Relaxed structures from a DFT study of interstitial Si at the Si core of the basal 90° Shockley partial in SiC (P63mc)

They can include metastable forms and reference structures, such as a clean host or a free molecule. Learned potentials proposed many of the starting structures, and made any amorphous part.

The defect in the dipole's cell (C448Si449, charge -2), relaxed in r2SCAN:
897
Lattice="19.5527 -20.1928 -1.5565 17.7566 20.1928 1.5522 0 0 12.3107" pbc="T T T"
Si 8.975 -2.392 -0.184
C 8.891 -5.509 -0.062
C 17.592 -17.968 -0.006
Si 19.375 -17.347 -0.003
C 19.458 -15.453 -0.007
Si 15.937 -14.805 -0.009
Si 21.243 -14.828 -0.009
C 15.969 -12.911 -0.009
C 21.284 -12.926 -0.012
Si 14.202 -12.288 -0.012
Si 19.51 -12.295 -0.011
Si 24.852 -12.315 -0.019
C 14.202 -10.41 -0.013
C 19.518 -10.402 -0.011
C 24.863 -10.407 -0.014
Si 12.427 -9.801 -0.014
Si 17.738 -9.774 -0.011
Si 23.076 -9.769 -0.013
Si 28.439 -9.772 -0.016
C 12.408 -7.924 -0.019
C 17.713 -7.88 -0.012
C 23.057 -7.87 -0.012
C 28.455 -7.852 -0.01
Si 8.883 -7.359 -0.035
Si 14.167 -7.292 -0.013
Si 19.482 -7.247 -0.011
Si 24.838 -7.232 -0.014
Si 30.257 -7.226 -0.001
C 14.123 -5.413 -0.01
C 19.42 -5.357 -0.011
C 24.792 -5.347 -0.014
C 30.309 -5.335 0.012
Si 10.644 -4.894 -0.02
Si 5.414 -4.816 -0.019
Si 15.866 -4.755 -0.009
Si 26.637 -4.822 0.017
Si 21.185 -4.708 -0.014
Si 32.129 -4.705 0.009
C 10.652 -3.062 -0.01
C 5.501 -2.93 -0.017
C 15.761 -2.863 -0.003
C 21.046 -2.81 -0.019
C 32.317 -2.818 0.047
Si 13.979 -2.26 0.001
Si 3.802 -2.241 0.014
Si 19.237 -2.198 -0.011
Si 24.381 -2.017 -0.005
C 13.773 -0.372 0.025
C 19.023 -0.311 -0.009
C 30.74 -0.264 -0.021
C 36.036 -0.307 0.004
Si 26.536 -2.609 0.12
Si 30.556 -2.159 0.056
C 4.066 -0.349 0.076
Si 5.937 0.24 0.125
Si 11.983 0.223 0.069
Si 27.152 0.523 0.335
Si 9.403 0.199 1.202
C 8.077 -3.033 1.364
Si 25.055 0.535 1.38
C 8.964 2.089 1.414
C 20.242 -17.982 1.539
C 22.123 -15.469 1.532
C 16.809 -15.436 1.531
Si 23.92 -14.854 1.524
Si 18.584 -14.815 1.53
C 13.324 -12.888 1.529
C 18.623 -12.917 1.529
C 23.953 -12.944 1.523
Si 16.854 -12.29 1.528
Si 22.177 -12.301 1.528
C 11.547 -10.417 1.526
C 16.857 -10.405 1.527
C 22.187 -10.403 1.53
C 27.542 -10.42 1.525
Si 9.772 -9.813 1.522
Si 15.08 -9.786 1.527
Si 20.405 -9.768 1.528
Si 25.761 -9.762 1.526
C 9.764 -7.947 1.511
C 15.058 -7.901 1.525
C 20.383 -7.869 1.529
C 25.764 -7.846 1.528
Si 11.528 -7.333 1.525
Si 16.818 -7.264 1.528
Si 22.16 -7.231 1.526
Si 27.571 -7.224 1.548
C 6.261 -5.46 1.517
C 11.506 -5.471 1.528
C 16.762 -5.378 1.53
C 22.102 -5.337 1.525
Si 8.032 -4.882 1.458
Si 13.237 -4.795 1.528
Si 18.514 -4.731 1.528
Si 23.878 -4.673 1.518
Si 29.419 -4.671 1.548
C 2.908 -2.875 1.546
C 13.161 -2.903 1.539
C 18.389 -2.837 1.53
Si 6.379 -2.362 1.528
Si 11.392 -2.317 1.525
Si 16.593 -2.221 1.538
Si 21.871 -2.174 1.545
C 21.64 -0.285 1.526
C 33.411 -0.288 1.527
Si 19.857 0.331 1.539
Si 35.188 0.33 1.54
Si 29.988 0.395 1.526
C 14.369 2.172 1.548
C 19.698 2.224 1.539
C 24.893 2.394 1.538
Si 5.184 2.793 1.546
Si 10.747 2.752 1.515
Si 16.14 2.818 1.543
Si 21.441 2.878 1.538
Si 31.864 2.884 1.544
C 5.25 4.693 1.537
C 10.685 4.653 1.531
C 16.058 4.708 1.541
C 21.378 4.76 1.544
C 31.923 4.775 1.546
Si 7.056 5.304 1.51
Si 12.465 5.31 1.539
Si 17.829 5.354 1.54
Si 23.133 5.412 1.549
Si 28.422 5.444 1.543
C 7.077 7.223 1.528
C 12.443 7.217 1.542
C 17.793 7.249 1.542
C 23.109 7.29 1.546
C 28.421 7.315 1.543
Si 10.655 7.847 1.539
Si 16.01 7.866 1.543
Si 21.335 7.889 1.543
Si 26.648 7.91 1.546
C 10.663 9.758 1.545
C 16.009 9.758 1.546
C 21.327 9.766 1.543
C 26.642 9.774 1.537
Si 14.232 10.396 1.547
Si 19.557 10.395 1.545
Si 24.867 10.38 1.539
C 24.867 12.248 1.536
C 19.576 12.284 1.548
Si 21.35 12.896 1.544
C 21.398 14.778 1.546
C 27.592 -5.334 1.57
C 23.672 -2.775 1.553
C 29.572 -2.775 1.605
Si 33.202 -2.183 1.563
C 11.15 -0.427 1.591
C 1.363 -0.32 1.558
C 16.371 -0.335 1.555
Si 3.162 0.299 1.572
Si 14.556 0.28 1.581
C 3.36 2.191 1.555
C 30.096 2.289 1.562
Si 26.655 2.989 1.59
C 26.653 4.849 1.57
C 14.261 12.298 1.553
Si 16.047 12.926 1.552
C 16.114 14.817 1.557
Si 17.905 15.447 1.555
C 18.036 17.341 1.562
Si 16.287 17.989 1.562
C 28.212 -0.156 1.748
Si 27.866 -1.989 1.77
C 6.751 -0.526 1.76
C 8.28 -0.533 2.474
Si 8.81 -2.363 2.907
Si 8.883 -7.346 3.045
C 8.879 -5.485 3.02
Si 10.617 -4.838 3.049
Si 24.673 -2.114 3.023
C 24.378 -0.232 2.979
C 30.849 -0.249 3.045
Si 22.529 0.361 3.034
Si 7.94 2.715 2.973
C 7.953 4.636 3.027
C 17.585 -17.968 3.074
Si 19.371 -17.346 3.075
C 19.455 -15.452 3.071
Si 15.947 -14.791 3.071
Si 21.241 -14.827 3.069
C 15.976 -12.903 3.069
C 21.281 -12.925 3.067
Si 14.205 -12.288 3.07
Si 19.509 -12.294 3.068
Si 24.854 -12.315 3.06
C 14.204 -10.412 3.067
C 19.517 -10.401 3.068
C 24.866 -10.405 3.065
Si 12.429 -9.805 3.064
Si 17.737 -9.774 3.067
Si 23.085 -9.757 3.065
Si 28.439 -9.774 3.072
C 12.414 -7.934 3.059
C 17.713 -7.881 3.067
C 28.458 -7.86 3.088
C 23.076 -7.845 3.064
Si 14.169 -7.293 3.063
Si 19.482 -7.247 3.067
Si 24.864 -7.194 3.061
Si 30.25 -7.218 3.087
C 14.126 -5.414 3.063
C 19.421 -5.358 3.068
C 24.835 -5.278 3.056
C 30.288 -5.308 3.103
Si 5.416 -4.822 3.067
Si 15.865 -4.753 3.068
Si 21.185 -4.71 3.065
Si 32.116 -4.706 3.091
Si 26.646 -4.619 3.069
C 5.508 -2.944 3.075
C 10.575 -2.943 3.055
C 15.755 -2.86 3.074
C 21.03 -2.818 3.078
C 32.25 -2.814 3.11
C 26.6 -2.689 3.108
Si 3.799 -2.251 3.084
Si 13.969 -2.254 3.083
Si 19.23 -2.202 3.076
Si 30.49 -2.118 3.123
C 3.984 -0.353 3.114
C 13.685 -0.372 3.138
C 19.014 -0.317 3.071
C 36.034 -0.306 3.091
Si 5.771 0.237 3.148
Si 0.522 0.317 3.103
Si 17.224 0.308 3.084
Si 32.591 0.353 3.069
C 6.072 2.127 3.069
C 11.654 2.114 3.086
C 17.051 2.202 3.08
C 22.334 2.252 3.07
C 32.72 2.252 3.086
C 27.522 2.397 3.146
Si 2.492 2.827 3.097
Si 13.443 2.777 3.088
Si 18.806 2.844 3.076
Si 24.058 2.932 3.088
Si 34.49 2.863 3.083
Si 29.283 2.993 3.092
C 13.371 4.675 3.08
C 18.727 4.731 3.078
C 24.017 4.807 3.094
C 29.297 4.85 3.083
Si 9.756 5.274 3.065
Si 15.15 5.331 3.081
Si 20.488 5.378 3.08
Si 25.774 5.446 3.1
Si 31.069 5.426 3.083
C 9.758 7.199 3.077
C 15.12 7.232 3.082
C 20.455 7.266 3.081
C 25.762 7.314 3.088
Si 7.978 7.857 3.071
Si 13.333 7.853 3.083
Si 18.678 7.878 3.081
Si 23.989 7.905 3.083
Si 29.307 7.908 3.081
C 13.337 9.754 3.087
C 18.672 9.763 3.083
C 23.981 9.772 3.079
Si 11.559 10.406 3.089
Si 16.899 10.396 3.085
Si 22.211 10.39 3.081
C 11.585 12.317 3.1
C 16.926 12.291 3.09
C 22.219 12.269 3.082
Si 13.38 12.939 3.097
Si 18.704 12.916 3.088
Si 23.992 12.865 3.074
C 13.445 14.83 3.108
C 18.767 14.804 3.092
Si 20.549 15.425 3.088
Si 15.25 15.461 3.102
C 15.401 17.354 3.118
Si 18.932 17.976 3.102
Si 11.812 0.214 3.186
Si 27.894 0.595 3.448
Si 8.341 0.209 4.295
C 8.063 -3.012 4.497
Si 29.987 0.533 4.496
C 8.794 2.076 4.504
C 20.241 -17.981 4.613
C 22.122 -15.467 4.606
C 16.806 -15.439 4.611
Si 23.919 -14.852 4.599
Si 18.582 -14.816 4.611
C 13.32 -12.896 4.608
C 18.622 -12.918 4.608
C 23.953 -12.942 4.599
Si 16.853 -12.29 4.609
Si 22.177 -12.297 4.604
C 11.547 -10.417 4.603
C 16.857 -10.404 4.607
C 22.19 -10.396 4.604
C 27.538 -10.42 4.604
Si 9.772 -9.815 4.598
Si 15.08 -9.784 4.606
Si 20.407 -9.764 4.605
Si 25.762 -9.753 4.603
C 9.764 -7.95 4.584
C 15.057 -7.899 4.604
C 20.389 -7.863 4.605
C 25.763 -7.829 4.605
Si 11.526 -7.331 4.589
Si 16.817 -7.264 4.605
Si 22.169 -7.221 4.603
Si 27.555 -7.181 4.616
C 6.262 -5.466 4.599
C 11.504 -5.465 4.582
C 16.76 -5.379 4.607
C 22.119 -5.324 4.601
C 27.548 -5.253 4.627
Si 8.024 -4.873 4.557
Si 13.243 -4.806 4.602
Si 18.513 -4.731 4.606
Si 23.905 -4.662 4.597
Si 29.359 -4.609 4.624
C 2.916 -2.87 4.626
C 13.174 -2.925 4.611
C 18.381 -2.839 4.61
C 23.795 -2.761 4.583
C 29.367 -2.637 4.633
Si 11.411 -2.371 4.625
Si 6.384 -2.303 4.611
Si 16.591 -2.223 4.614
Si 21.932 -2.172 4.592
Si 33.167 -2.181 4.636
C 1.383 -0.32 4.649
C 16.382 -0.336 4.62
C 21.668 -0.291 4.567
C 33.391 -0.287 4.625
Si 14.58 0.281 4.638
Si 19.871 0.326 4.594
Si 35.179 0.331 4.63
Si 25.103 0.39 4.575
C 3.376 2.186 4.639
C 14.384 2.175 4.622
C 19.702 2.22 4.61
C 24.943 2.293 4.618
C 30.141 2.392 4.63
Si 10.678 2.68 4.599
Si 5.204 2.779 4.63
Si 16.147 2.821 4.618
Si 21.447 2.866 4.608
Si 31.893 2.927 4.627
C 10.651 4.613 4.611
C 5.257 4.683 4.617
C 16.062 4.71 4.618
C 21.379 4.754 4.615
C 26.65 4.846 4.643
C 31.94 4.804 4.623
Si 7.063 5.291 4.589
Si 12.448 5.29 4.616
Si 17.83 5.355 4.617
Si 23.13 5.419 4.62
Si 28.421 5.441 4.631
C 7.08 7.216 4.606
C 12.435 7.206 4.619
C 17.794 7.249 4.62
C 23.107 7.294 4.62
C 28.421 7.313 4.624
Si 10.653 7.846 4.617
Si 16.011 7.866 4.62
Si 21.334 7.891 4.619
Si 26.647 7.912 4.623
C 10.662 9.755 4.624
C 16.01 9.758 4.624
C 21.326 9.768 4.62
C 26.642 9.774 4.614
Si 14.234 10.396 4.626
Si 19.557 10.395 4.622
Si 24.868 10.383 4.616
C 14.265 12.297 4.634
C 19.576 12.283 4.625
C 24.868 12.253 4.612
Si 16.05 12.924 4.632
Si 21.35 12.896 4.622
C 16.119 14.815 4.639
C 21.398 14.776 4.625
Si 17.91 15.447 4.635
C 18.043 17.343 4.646
Si 16.295 17.99 4.65
Si 27.378 -2.059 4.692
C 6.599 -0.407 4.69
Si 3.192 0.295 4.672
Si 26.658 2.985 4.666
C 11.018 -0.541 4.835
C 26.875 -0.219 4.764
C 9.48 -0.561 5.514
Si 8.975 -2.392 5.972
C 17.59 -17.967 6.149
C 19.458 -15.452 6.149
Si 15.934 -14.806 6.15
Si 21.243 -14.827 6.147
C 15.968 -12.912 6.146
C 21.284 -12.924 6.143
Si 14.202 -12.288 6.147
Si 19.51 -12.293 6.145
Si 24.852 -12.311 6.137
C 14.201 -10.41 6.144
C 19.519 -10.4 6.144
C 24.865 -10.4 6.141
Si 12.426 -9.801 6.142
Si 17.739 -9.773 6.145
Si 23.084 -9.755 6.143
Si 28.435 -9.764 6.143
C 12.408 -7.924 6.136
C 17.715 -7.879 6.144
C 23.074 -7.844 6.143
Si 8.883 -7.359 6.121
Si 14.166 -7.292 6.143
Si 19.485 -7.245 6.144
Si 24.861 -7.192 6.145
Si 30.247 -7.212 6.146
C 8.89 -5.51 6.093
C 14.122 -5.414 6.145
C 19.425 -5.355 6.143
C 24.827 -5.282 6.146
C 30.279 -5.303 6.146
Si 10.643 -4.894 6.136
Si 5.415 -4.816 6.137
Si 15.865 -4.756 6.146
Si 21.192 -4.706 6.139
C 10.651 -3.062 6.146
C 5.503 -2.93 6.139
C 21.055 -2.812 6.127
Si 19.242 -2.201 6.139
C 19.027 -0.315 6.142
C 24.214 -0.255 6.084
C 30.664 -0.221 6.096
Si 22.472 0.351 6.115
Si 32.511 0.359 6.143
C 11.681 2.115 6.141
C 22.326 2.25 6.141
Si 7.951 2.719 6.092
Si 24.051 2.938 6.142
C 7.957 4.639 6.127
C 24.014 4.811 6.149
Si 9.756 5.277 6.145
Si 7.976 7.858 6.149
Si 19.373 -17.347 6.152
C 28.448 -7.838 6.15
Si 32.101 -4.694 6.158
Si 26.628 -4.609 6.184
C 15.756 -2.864 6.152
C 32.197 -2.791 6.155
C 26.56 -2.684 6.236
Si 13.977 -2.26 6.156
Si 3.805 -2.241 6.171
Si 24.635 -2.112 6.153
Si 30.396 -2.115 6.164
C 13.771 -0.373 6.18
C 4.069 -0.348 6.232
C 36.041 -0.307 6.158
Si 11.982 0.223 6.225
Si 0.516 0.319 6.174
Si 17.221 0.307 6.159
C 6.102 2.136 6.186
C 17.051 2.2 6.158
C 32.703 2.251 6.165
C 27.495 2.373 6.212
Si 2.489 2.83 6.171
Si 13.455 2.789 6.152
Si 18.809 2.84 6.151
Si 29.262 2.939 6.186
Si 34.482 2.859 6.167
C 13.375 4.681 6.155
C 18.728 4.728 6.155
C 29.287 4.818 6.171
Si 15.153 5.334 6.155
Si 20.49 5.374 6.154
Si 31.059 5.414 6.165
Si 25.772 5.453 6.172
C 9.757 7.201 6.154
C 15.121 7.234 6.158
C 20.456 7.263 6.157
C 25.761 7.319 6.163
Si 13.333 7.853 6.158
Si 18.679 7.877 6.159
Si 23.988 7.907 6.158
Si 29.307 7.909 6.162
C 13.337 9.753 6.162
C 18.673 9.762 6.161
C 23.981 9.773 6.155
Si 11.56 10.405 6.164
Si 16.901 10.395 6.163
Si 22.21 10.39 6.158
C 11.588 12.316 6.172
C 16.929 12.29 6.168
C 22.219 12.269 6.16
Si 13.382 12.94 6.174
Si 18.707 12.915 6.166
Si 23.993 12.862 6.154
C 13.442 14.835 6.182
C 18.771 14.803 6.171
Si 20.551 15.427 6.168
Si 15.246 15.461 6.178
C 15.377 17.357 6.185
Si 18.941 17.977 6.183
Si 5.938 0.24 6.28
Si 27.153 0.552 6.486
Si 9.403 0.199 7.358
C 8.077 -3.033 7.52
Si 25.058 0.547 7.546
Si 8.032 -4.882 7.614
C 8.964 2.089 7.569
C 20.242 -17.983 7.693
C 22.123 -15.469 7.687
C 16.811 -15.434 7.686
Si 23.92 -14.854 7.678
Si 18.583 -14.813 7.686
C 13.324 -12.893 7.686
C 18.623 -12.916 7.684
C 23.953 -12.943 7.677
Si 16.852 -12.293 7.685
Si 22.178 -12.298 7.681
C 11.547 -10.418 7.682
C 16.857 -10.406 7.682
C 22.189 -10.397 7.681
C 27.539 -10.419 7.677
Si 9.772 -9.815 7.679
Si 15.08 -9.787 7.683
Si 20.406 -9.765 7.683
Si 25.761 -9.753 7.681
C 9.763 -7.949 7.667
C 15.058 -7.902 7.68
C 20.386 -7.866 7.683
C 25.762 -7.832 7.684
Si 11.527 -7.334 7.681
Si 16.818 -7.264 7.682
Si 22.164 -7.225 7.683
Si 27.555 -7.183 7.693
C 6.262 -5.46 7.673
C 11.506 -5.471 7.684
C 16.762 -5.378 7.684
C 22.107 -5.332 7.681
C 27.559 -5.266 7.705
Si 13.237 -4.795 7.683
Si 18.515 -4.731 7.681
Si 23.883 -4.668 7.682
Si 29.402 -4.663 7.707
C 2.909 -2.875 7.701
C 13.16 -2.903 7.695
C 18.386 -2.838 7.678
C 23.723 -2.776 7.658
C 29.47 -2.782 7.712
Si 6.38 -2.362 7.684
Si 11.392 -2.317 7.681
Si 16.592 -2.222 7.69
Si 21.903 -2.173 7.666
Si 33.166 -2.18 7.695
C 11.15 -0.427 7.747
C 1.364 -0.32 7.713
C 16.37 -0.336 7.707
C 21.652 -0.29 7.664
C 33.4 -0.283 7.662
Si 3.162 0.299 7.728
Si 14.556 0.279 7.734
Si 19.865 0.328 7.681
Si 35.18 0.33 7.687
Si 29.935 0.385 7.71
C 3.361 2.191 7.71
C 14.369 2.172 7.703
C 19.702 2.222 7.688
C 30.077 2.284 7.72
C 24.887 2.403 7.695
Si 5.184 2.793 7.702
Si 10.747 2.752 7.671
Si 16.14 2.818 7.696
Si 21.448 2.869 7.683
Si 31.852 2.88 7.712
Si 26.643 3.016 7.741
C 5.25 4.693 7.692
C 10.684 4.653 7.687
C 16.058 4.708 7.695
C 21.381 4.755 7.691
C 31.919 4.773 7.703
C 26.648 4.869 7.715
Si 7.055 5.304 7.665
Si 12.464 5.311 7.694
Si 17.829 5.354 7.694
Si 23.134 5.413 7.695
Si 28.424 5.444 7.712
C 7.076 7.223 7.683
C 12.442 7.218 7.697
C 17.794 7.248 7.697
C 23.11 7.291 7.696
C 28.423 7.316 7.7
Si 10.653 7.848 7.694
Si 16.011 7.866 7.698
Si 21.336 7.89 7.696
Si 26.648 7.91 7.702
C 10.659 9.76 7.699
C 16.01 9.757 7.702
C 21.327 9.767 7.697
C 26.642 9.774 7.693
Si 14.233 10.395 7.703
Si 19.558 10.395 7.7
Si 24.867 10.38 7.695
C 24.867 12.248 7.691
C 14.266 12.296 7.708
C 19.578 12.284 7.704
Si 16.05 12.925 7.707
Si 21.351 12.896 7.7
C 16.118 14.815 7.712
C 21.399 14.777 7.702
Si 17.908 15.446 7.71
C 18.041 17.341 7.714
Si 16.294 17.99 7.716
Si 27.676 -2.073 7.754
C 28.141 -0.222 7.814
C 6.751 -0.527 7.916
C 8.28 -0.532 8.63
C 26.462 -2.665 9.118
Si 8.81 -2.363 9.063
C 24.331 -0.216 9.13
C 30.888 -0.249 9.139
Si 7.94 2.715 9.129
C 17.587 -17.968 9.227
Si 19.37 -17.347 9.229
C 19.456 -15.452 9.225
Si 15.939 -14.802 9.226
Si 21.241 -14.827 9.223
C 15.974 -12.909 9.225
C 21.282 -12.925 9.22
Si 14.204 -12.292 9.225
Si 19.509 -12.294 9.222
Si 24.854 -12.315 9.213
C 14.204 -10.414 9.223
C 19.517 -10.401 9.221
C 24.866 -10.406 9.217
Si 12.429 -9.806 9.22
Si 17.737 -9.775 9.222
Si 23.084 -9.758 9.221
Si 28.438 -9.772 9.216
C 12.415 -7.934 9.215
C 17.712 -7.881 9.221
C 28.457 -7.86 9.217
C 23.072 -7.848 9.222
Si 8.883 -7.347 9.201
Si 14.169 -7.293 9.218
Si 19.481 -7.247 9.221
Si 24.859 -7.194 9.224
Si 30.254 -7.224 9.225
C 8.879 -5.486 9.176
C 14.126 -5.414 9.218
C 19.419 -5.358 9.221
C 24.822 -5.282 9.224
C 30.293 -5.338 9.234
Si 5.415 -4.822 9.222
Si 10.617 -4.839 9.205
Si 15.866 -4.753 9.223
Si 21.183 -4.71 9.218
Si 32.112 -4.687 9.232
Si 26.62 -4.596 9.232
C 5.507 -2.944 9.231
C 10.575 -2.943 9.211
C 15.757 -2.859 9.228
C 21.032 -2.817 9.201
C 32.275 -2.811 9.208
Si 3.797 -2.251 9.24
Si 13.97 -2.254 9.238
Si 19.231 -2.201 9.215
Si 24.613 -2.104 9.162
C 19.013 -0.315 9.215
C 36.027 -0.306 9.238
Si 17.224 0.308 9.233
Si 22.505 0.368 9.182
Si 32.583 0.369 9.213
C 6.072 2.127 9.225
C 11.655 2.114 9.241
C 17.051 2.202 9.232
C 22.321 2.26 9.224
C 32.723 2.26 9.24
Si 13.444 2.777 9.243
Si 18.806 2.844 9.226
Si 34.485 2.867 9.241
Si 24.037 2.958 9.237
C 7.953 4.636 9.182
C 13.371 4.675 9.235
C 18.728 4.731 9.231
C 24.01 4.824 9.242
C 29.299 4.832 9.246
Si 9.756 5.274 9.221
Si 15.151 5.331 9.236
Si 20.489 5.378 9.23
Si 31.064 5.416 9.247
C 9.757 7.2 9.232
C 15.12 7.232 9.237
C 20.456 7.266 9.234
C 25.762 7.316 9.244
Si 7.976 7.858 9.225
Si 13.333 7.854 9.238
Si 18.679 7.878 9.235
Si 23.989 7.904 9.237
Si 29.308 7.906 9.24
C 13.337 9.754 9.241
C 18.672 9.763 9.238
C 23.981 9.771 9.234
Si 11.559 10.408 9.237
Si 16.9 10.396 9.241
Si 22.211 10.389 9.236
C 11.585 12.319 9.238
C 16.927 12.291 9.245
C 22.219 12.269 9.238
Si 13.378 12.945 9.243
Si 18.705 12.915 9.244
Si 23.992 12.864 9.23
C 13.437 14.836 9.245
C 18.768 14.803 9.247
Si 20.549 15.425 9.244
Si 15.24 15.465 9.248
C 15.382 17.359 9.24
Si 30.441 -2.092 9.254
C 3.983 -0.353 9.27
C 13.686 -0.372 9.293
Si 5.771 0.237 9.304
Si 11.813 0.214 9.341
Si 0.517 0.317 9.255
C 27.493 2.437 9.266
Si 2.491 2.827 9.252
Si 29.278 2.951 9.28
Si 25.773 5.448 9.257
Si 18.932 17.976 9.256
Si 27.837 0.63 9.504
C 28.972 -1.578 10.445
Si 8.34 0.209 10.45
Si 27.235 -1.782 10.559
Si 29.831 0.213 10.62
C 9.765 -7.951 10.739
Si 11.526 -7.331 10.744
Si 27.564 -7.204 10.748
C 11.505 -5.465 10.737
C 27.571 -5.294 10.747
Si 8.023 -4.874 10.712
C 8.062 -3.013 10.653
C 23.708 -2.759 10.714
Si 21.883 -2.168 10.731
C 21.637 -0.282 10.719
Si 19.853 0.331 10.745
Si 25.005 0.48 10.72
C 8.795 2.076 10.659
Si 7.062 5.29 10.744
C 20.24 -17.981 10.768
C 22.122 -15.468 10.761
C 16.807 -15.441 10.765
Si 23.919 -14.853 10.754
Si 18.582 -14.817 10.765
C 13.319 -12.902 10.763
C 18.623 -12.918 10.762
C 23.953 -12.943 10.753
Si 16.853 -12.292 10.762
Si 22.176 -12.301 10.757
C 11.548 -10.419 10.758
C 16.857 -10.405 10.762
C 22.187 -10.403 10.757
C 27.541 -10.422 10.754
Si 9.772 -9.816 10.753
Si 15.081 -9.785 10.76
Si 20.405 -9.767 10.76
Si 25.762 -9.761 10.756
C 15.057 -7.899 10.759
C 20.383 -7.867 10.76
C 25.763 -7.845 10.758
Si 16.818 -7.264 10.76
Si 22.161 -7.229 10.76
C 6.262 -5.466 10.754
C 16.761 -5.378 10.761
C 22.105 -5.332 10.759
Si 13.244 -4.806 10.757
Si 18.514 -4.731 10.761
Si 23.884 -4.668 10.759
Si 29.42 -4.645 10.785
C 2.91 -2.869 10.78
C 13.176 -2.925 10.766
C 18.388 -2.837 10.76
C 29.792 -2.835 10.849
Si 11.412 -2.37 10.78
Si 6.383 -2.303 10.766
Si 16.595 -2.221 10.767
Si 33.168 -2.187 10.763
C 6.599 -0.407 10.845
C 1.377 -0.32 10.803
C 16.385 -0.335 10.774
C 33.393 -0.287 10.769
Si 3.188 0.295 10.827
Si 14.582 0.282 10.793
Si 35.174 0.329 10.78
C 3.374 2.186 10.793
C 14.385 2.175 10.776
C 19.692 2.225 10.764
C 30.119 2.29 10.796
C 24.893 2.353 10.771
Si 10.678 2.68 10.754
Si 5.203 2.779 10.785
Si 16.148 2.822 10.772
Si 21.433 2.88 10.76
Si 31.851 2.881 10.785
Si 26.644 2.971 10.815
C 10.652 4.613 10.766
C 5.257 4.683 10.772
C 16.063 4.71 10.773
C 21.375 4.763 10.768
C 26.647 4.84 10.801
C 31.934 4.782 10.779
Si 12.448 5.29 10.771
Si 17.832 5.355 10.772
Si 23.128 5.425 10.776
Si 28.422 5.43 10.788
C 7.079 7.215 10.76
C 12.435 7.206 10.774
C 17.795 7.249 10.774
C 23.106 7.298 10.777
C 28.421 7.308 10.779
Si 10.653 7.847 10.771
Si 16.012 7.867 10.775
Si 21.334 7.892 10.774
Si 26.649 7.908 10.781
C 10.663 9.758 10.775
C 16.009 9.759 10.778
C 21.325 9.768 10.775
C 26.642 9.771 10.771
Si 14.232 10.399 10.779
Si 19.556 10.395 10.778
Si 24.868 10.381 10.772
C 14.262 12.301 10.783
C 19.576 12.284 10.781
C 24.868 12.252 10.768
Si 16.047 12.928 10.783
Si 21.349 12.895 10.778
C 16.114 14.818 10.786
C 21.397 14.776 10.78
Si 17.905 15.449 10.786
C 18.034 17.345 10.792
Si 16.282 17.99 10.79
C 26.73 -0.032 10.855
C 11.019 -0.541 10.99
C 9.48 -0.56 11.669
C 24.126 -0.173 12.237
Si 7.951 2.719 12.247
Si 0.512 0.318 12.329
Si 17.218 0.308 12.317
Si 22.407 0.395 12.276
Si 32.526 0.352 12.297
C 6.102 2.136 12.341
C 11.681 2.115 12.296
C 17.049 2.201 12.314
C 32.713 2.244 12.321
C 22.298 2.28 12.302
Si 2.488 2.83 12.326
Si 13.456 2.789 12.307
Si 18.805 2.842 12.309
Si 29.271 2.905 12.312
Si 34.481 2.857 12.318
Si 24.032 2.956 12.306
C 7.957 4.639 12.282
C 13.376 4.681 12.31
C 18.728 4.73 12.311
C 24.007 4.822 12.314
C 29.285 4.802 12.325
Si 9.757 5.277 12.3
Si 15.154 5.334 12.31
Si 20.489 5.377 12.312
Si 25.773 5.443 12.332
Si 31.055 5.402 12.313
C 9.759 7.201 12.309
C 15.122 7.234 12.313
C 20.456 7.265 12.314
C 25.762 7.313 12.321
Si 7.978 7.857 12.303
Si 13.334 7.853 12.312
Si 18.678 7.878 12.314
Si 23.989 7.903 12.317
Si 29.307 7.906 12.315
C 13.338 9.753 12.316
C 18.672 9.763 12.316
C 23.981 9.771 12.312
Si 11.56 10.405 12.317
Si 16.899 10.396 12.318
Si 22.21 10.389 12.314
C 11.587 12.312 12.323
C 16.925 12.293 12.322
C 22.219 12.268 12.315
Si 13.378 12.943 12.324
Si 18.704 12.917 12.321
Si 23.993 12.861 12.309
C 13.442 14.835 12.329
C 18.766 14.805 12.324
Si 20.548 15.427 12.322
Si 15.242 15.465 12.327
C 15.383 17.358 12.332
Si 18.932 17.977 12.335
C 27.492 2.356 12.376
